Relaxed structures: Fm-3m Cu(111) on P63/mmc GaSe(0001)

7 cells of Cu(111) on 3 of GaSe(0001), with [2-31] along [1-100]; the film is strained by −2.5% and −2.5% in the plane and +1.7% along its normal. The learned potential PET-MAD placed the film on the substrate, for up to three pairs of terminations. DFT then relaxed up to 6 Å on each side of the interface, with the rest of the substrate held and the rest of the film rigid, and the same atoms of each slab alone.

The interface (Cu42Ga18Se18), relaxed in r2SCAN+rVV10:
78
Lattice="0 6.5082 0 -5.6362 -3.2541 0 0 0 48" pbc="T T F"
Se -1.88 -1.081 7.188
Se -3.759 2.173 7.188
Se -0.001 2.173 7.188
Ga -3.76 -2.167 8.351
Ga -1.881 1.087 8.351
Ga -0.002 4.341 8.351
Ga -5.635 1.085 10.792
Ga -1.878 1.085 10.792
Ga -3.756 4.339 10.792
Se -1.879 -1.085 11.953
Se -3.757 2.169 11.953
Se 0 2.169 11.953
Se -3.757 -2.169 15.213
Se -1.879 1.085 15.213
Se 0 4.339 15.213
Ga -1.879 -1.085 16.372
Ga -3.757 2.169 16.372
Ga 0 2.169 16.372
Ga -1.879 -1.085 18.806
Ga -3.757 2.169 18.806
Ga 0 2.169 18.806
Se -3.757 -2.169 19.965
Se -1.879 1.085 19.965
Se 0 4.339 19.965
Se -1.879 -1.085 23.225
Se -3.757 2.169 23.225
Se 0 2.169 23.225
Ga -3.757 -2.165 24.381
Ga -1.875 1.082 24.373
Ga -0.004 4.337 24.379
Ga -3.745 -2.146 26.819
Ga -1.844 1.063 26.804
Ga -0.013 4.322 26.813
Se -3.744 2.159 27.955
Se -5.632 -1.084 28.055
Se -1.868 5.422 28.065
Cu -3.615 2.021 30.428
Cu -4.422 -0.307 30.539
Cu -2.003 0.149 30.528
Cu -1.19 2.478 30.514
Cu -2.801 4.344 30.546
Cu -5.221 -2.631 30.556
Cu -0.393 4.809 30.575
Cu -4.138 -1.702 32.604
Cu -3.339 0.626 32.572
Cu -0.922 1.078 32.599
Cu -4.936 2.475 32.595
Cu -2.533 2.936 32.571
Cu -0.122 3.403 32.609
Cu -1.728 5.269 32.635
Cu -5.47 -1.239 34.676
Cu -3.058 -0.765 34.681
Cu -0.633 -0.307 34.682
Cu -4.664 1.087 34.674
Cu -2.25 1.552 34.669
Cu -3.855 3.413 34.672
Cu -1.447 3.873 34.682
Cu -5.206 -2.618 36.769
Cu -4.401 -0.293 36.769
Cu -1.985 0.171 36.769
Cu -3.595 2.031 36.769
Cu -1.18 2.496 36.769
Cu -2.79 4.355 36.769
Cu -0.375 4.82 36.769
Cu -4.124 -1.687 38.829
Cu -3.319 0.637 38.829
Cu -0.903 1.102 38.829
Cu -4.929 2.496 38.829
Cu -2.514 2.961 38.829
Cu -0.098 3.426 38.829
Cu -1.708 5.286 38.829
Cu -5.466 -1.223 40.894
Cu -3.051 -0.758 40.894
Cu -0.635 -0.293 40.894
Cu -4.661 1.102 40.894
Cu -2.246 1.566 40.894
Cu -3.856 3.426 40.894
Cu -1.441 3.891 40.894

The strained slab of Fm-3m Cu(111) alone (Cu42), relaxed in r2SCAN+rVV10:
42
Lattice="0 6.5082 0 -5.6362 -3.2541 0 0 0 24" pbc="T T F"
Cu -5.222 -2.647 6.786
Cu -4.416 -0.323 6.786
Cu -2.001 0.142 6.787
Cu -3.611 2.002 6.786
Cu -1.196 2.466 6.786
Cu -2.806 4.326 6.786
Cu -0.391 4.791 6.786
Cu -4.144 -1.718 8.864
Cu -3.339 0.606 8.865
Cu -0.924 1.071 8.864
Cu -4.95 2.466 8.863
Cu -2.534 2.93 8.863
Cu -0.119 3.395 8.864
Cu -1.729 5.255 8.865
Cu -5.478 -1.249 10.944
Cu -3.063 -0.784 10.945
Cu -0.647 -0.319 10.945
Cu -4.673 1.075 10.944
Cu -2.257 1.54 10.945
Cu -3.868 3.399 10.944
Cu -1.452 3.864 10.944
Cu -5.214 -2.631 13.033
Cu -4.409 -0.307 13.033
Cu -1.994 0.158 13.033
Cu -3.604 2.017 13.033
Cu -1.188 2.482 13.033
Cu -2.799 4.342 13.033
Cu -0.383 4.807 13.033
Cu -4.133 -1.701 15.093
Cu -3.327 0.623 15.093
Cu -0.912 1.088 15.093
Cu -4.938 2.483 15.093
Cu -2.522 2.948 15.093
Cu -0.107 3.413 15.093
Cu -1.717 5.272 15.093
Cu -5.475 -1.236 17.157
Cu -3.059 -0.771 17.157
Cu -0.644 -0.306 17.157
Cu -4.67 1.088 17.157
Cu -2.254 1.553 17.157
Cu -3.865 3.412 17.157
Cu -1.449 3.877 17.157
